Relaxed structures from a DFT study of these cases:
- solid Rh(cod)(C5H6B) (C5H6B has SMILES B1C=CC=C[CH-]1); molecular crystal, 4 formula units per primitive cell, an ordered model of a disordered crystal
- gaseous Rh(cod)(C5H6B) (C5H6B has SMILES B1C=CC=C[CH-]1); 4 formula units per primitive cell, an ordered model of a disordered crystal

They can include metastable forms, forms that only their symmetry keeps from distorting, and reference structures, such as a clean host or a free molecule. Many lattices were held, and may come from another functional.

The crystal (RhBC13H18), relaxed in rev-vdW-DF2 with the lattice free:
{"group": "P2_1/c", "cell": {"a": 8.213, "b": 13.137, "c": 10.816, "beta": 104.81}, "sites": [["B", "4e", 0.144, 0.6853, 0.3661], ["C", "4e", 0.0959, 0.5146, 0.1905], ["C", "4e", 0.1129, 0.0055, 0.8233], ["C", "4e", 0.1167, 0.6142, 0.1432], ["C", "4e", 0.135, 0.5755, 0.411], ["C", "4e", 0.1373, 0.6993, 0.2242], ["C", "4e", 0.2591, 0.2295, 0.2311], ["C", "4e", 0.2697, 0.1492, 0.1454], ["C", "4e", 0.2995, 0.5015, 0.8305], ["C", "4e", 0.3139, 0.0799, 0.4194], ["C", "4e", 0.3969, 0.2465, 0.8502], ["C", "4e", 0.4114, 0.5149, 0.74], ["C", "4e", 0.4254, 0.0821, 0.1639], ["C", "4e", 0.4514, 0.1604, 0.437], ["H", "4e", 0.0701, 0.049, 0.6231], ["H", "4e", 0.0977, 0.0842, 0.8518], ["H", "4e", 0.1069, 0.6231, 0.041], ["H", "4e", 0.1322, 0.5555, 0.5089], ["H", "4e", 0.1398, 0.7263, 0.6785], ["H", "4e", 0.1503, 0.7434, 0.9373], ["H", "4e", 0.1779, 0.206, 0.6908], ["H", "4e", 0.1933, 0.1581, 0.0468], ["H", "4e", 0.2437, 0.5727, 0.8538], ["H", "4e", 0.2664, 0.0654, 0.5037], ["H", "4e", 0.3502, 0.1866, 0.9038], ["H", "4e", 0.3566, 0.5761, 0.6725], ["H", "4e", 0.4344, 0.6256, 0.081], ["H", "4e", 0.4438, 0.0609, 0.0696], ["H", "4e", 0.4619, 0.0423, 0.7073], ["H", "4e", 0.462, 0.6265, 0.2885], ["H", "4e", 0.4874, 0.1853, 0.5378], ["H", "4e", 0.4932, 0.7133, 0.677], ["Rh", "4e", 0.1026, 0.1058, 0.2583]]}

A free molecule (1 B, 13 C, 18 H and 1 Rh atoms), relaxed in rev-vdW-DF2:
33
pbc="F F F"
H 1.913 -2.715 1.345
H -1.911 2.542 1.366
H -2.741 1.448 0.268
H -2.554 0.708 -2.277
H -1.309 -0.441 -2.779
H -2.634 0.108 2.258
H -1.107 0.846 2.756
H -2.565 -1.829 -1.381
H -3.036 -0.539 -0.283
H 2.079 -2.502 -1.413
H 2.393 -0.284 2.578
H -0.004 2.541 -0.018
H 0.02 1.44 -2.15
H -0.377 -1.338 2.118
H -0.718 -2.374 -0.011
H 2.438 -0.325 -2.511
H 2.764 1.775 1.272
H 2.641 1.758 -1.197
B 2.193 -1.701 0.757
C -1.811 1.577 0.845
C -1.708 0.096 -1.903
C -1.648 0.451 1.881
C -2.186 -0.933 -0.864
C 2.259 -1.634 -0.771
C 2.441 -0.377 1.487
C -0.623 1.641 -0.108
C -0.6 0.981 -1.369
C -0.85 -0.721 1.346
C -1.065 -1.34 0.085
C 2.451 -0.404 -1.419
C 2.635 0.812 0.767
C 2.562 0.808 -0.662
Rh 0.658 -0.075 -0.012

A free molecule (1 B, 13 C, 18 H and 1 Rh atoms), relaxed in rev-vdW-DF2:
33
pbc="F F F"
H -2.424 2.738 -0.349
H -1.401 -2.515 -1.87
H -0.543 -3.016 -0.419
H 1.935 -2.874 0.523
H 2.525 -1.369 1.237
H -2.605 -2.217 0.519
H -2.797 -1.004 -0.753
H 0.843 -1.88 2.774
H -0.205 -2.651 1.592
H -0.707 2.741 1.811
H -1.029 2.049 -2.674
H 0.226 -0.872 -2.326
H 2.256 -0.724 -1.052
H -2.253 0.358 1.13
H -0.277 0.173 2.484
H 1.751 2.651 1.568
H 1.396 1.686 -2.625
H 2.774 2.078 -0.621
B -1.23 2.609 -0.437
C -0.96 -2.136 -0.934
C 1.645 -1.829 0.759
C -2.053 -1.467 -0.083
C 0.465 -1.789 1.744
C -0.311 2.639 0.793
C -0.515 2.244 -1.727
C 0.164 -1.163 -1.271
C 1.36 -1.056 -0.513
C -1.502 -0.37 0.803
C -0.331 -0.493 1.614
C 1.108 2.552 0.689
C 0.883 2.028 -1.718
C 1.695 2.234 -0.553
Rh 0.117 0.642 -0.115
